Orthorhombic CaH4O2BrCl from first principles

CaH4O2BrCl was derived from SrH4O2Br2 (C2/m; itself a constructed crystal) by replacing 50% of the Br by Cl in an ordered pattern, then replacing Sr by Ca.

Structure relaxed by PBEsol in our DFT code. Relaxed separately: the hybrid HSE06 (VASP) and the machine-learned potential MACE-MPA-0.

Computing times, on virtual CPUs of a shared AMD EPYC server
Method | k-points | One run
PBEsol (our DFT code) | 4×4×6 | 33 s on 1 CPU
MS1 (VASP) | 4×4×6 | not given
HSE06 (VASP) | 3×3×4 | not given
MACE-MPA-0 | n/a | under 1 s on 1 CPU
One run is the wall time to compute the 9-atom cell from scratch, at fixed geometry with those k-points, plus any analysis of its bands, orbitals and charges, which differs between methods. Semilocal runs correct the energies, forces and stresses of HSE06 (VASP) for a coarse k-mesh, and a single run's time leaves them out.

The cell's proportions changed by 41% as it relaxed. The formation energy's elemental references include the Br2 molecule. The HSE06 k-mesh is coarse, which can put its gap about 0.05 eV off.

Property | PBEsol | HSE06 | MACE-MPA-0
Band gap (eV) | 4.91 | 6.14 | n/a
Formation energy (eV/atom) | −1.527 | −1.544 | −1.624
Volume per atom (Å³) | 17.49 | 18.26 | 18.60
Mean static permittivity | 4.5 | n/a | n/a
Bulk modulus (GPa) | n/a | n/a | 20
Harmonic-mean electron mass (m_e) | 0.455 | 0.462 | n/a

In PBEsol the gap is indirect; the valence edge is mainly Br p. r2SCAN in our DFT code has no result, as its relaxation didn't settle in 14 steps. The hybrid HSE06 in our DFT code has no result, as its relaxation didn't settle in 14 steps.

At 0 K, PBEsol finds almost no stiffness against one strain, though PBEsol in the program VASP finds no imaginary vibration at the zone centre.

data_CaH4O2BrCl
_symmetry_space_group_name_H-M 'Imm2'
_symmetry_Int_Tables_number 44
_cell_length_a 4.138
_cell_length_b 8.906
_cell_length_c 8.543
_cell_angle_alpha 90
_cell_angle_beta 90
_cell_angle_gamma 90
loop_
_atom_site_label
_atom_site_fract_x
_atom_site_fract_y
_atom_site_fract_z
H1 0 0.3266 0.9118
H2 0 0.322 0.0955
O1 0 0.2568 0.0021
Cl1 0 0.5 0.2733
Br1 0.5 0 0.2225
Ca1 0 0 0.9854